Relaxed crystal structures

MgSiF6 (Fm-3m), relaxed in PBE:
{"group": "Fm-3m", "cell": {"a": 7.422}, "sites": [["Si", "4a", 0, 0, 0], ["Mg", "4b", 0.5, 0.5, 0.5], ["F", "24e", 0.23, 0, 0]]}

CaSiF6 (Fm-3m), relaxed in PBE:
{"group": "Fm-3m", "cell": {"a": 7.958}, "sites": [["Si", "4a", 0, 0, 0], ["Ca", "4b", 0.5, 0.5, 0.5], ["F", "24e", 0.215, 0, 0]]}

NaLiSiF6 (F-43m), relaxed in PBE:
{"group": "F-43m", "cell": {"a": 7.503}, "sites": [["Si", "4a", 0, 0, 0], ["Li", "4b", 0.5, 0.5, 0.5], ["Na", "4c", 0.25, 0.25, 0.25], ["F", "24f", 0.2282, 0, 0]]}

SrSiF6 (R-3m), relaxed in PBE:
{"group": "R-3m", "cell": {"a": 7.128, "c": 6.732}, "sites": [["Sr", "3a", 0, 0, 0], ["Si", "3b", 0, 0, 0.5], ["F", "18h", 0.1116, 0.8884, 0.6511]]}

ArCaSiF6 (F-43m), relaxed in PBE:
{"group": "F-43m", "cell": {"a": 8.167}, "sites": [["Si", "4a", 0, 0, 0], ["Ca", "4b", 0.5, 0.5, 0.5], ["Ar", "4c", 0.25, 0.25, 0.25], ["F", "24f", 0.211, 0, 0]]}

BaSiF6 (F-43m), relaxed in PBE:
{"group": "F-43m", "cell": {"a": 8.085}, "sites": [["Si", "4a", 0, 0, 0], ["Ba", "4c", 0.25, 0.25, 0.25], ["F", "24f", 0.2119, 0, 0]]}

SrSiF6 (F-43m), relaxed in PBE:
{"group": "F-43m", "cell": {"a": 7.724}, "sites": [["Si", "4a", 0, 0, 0], ["Sr", "4c", 0.25, 0.25, 0.25], ["F", "24f", 0.2213, 0, 0]]}
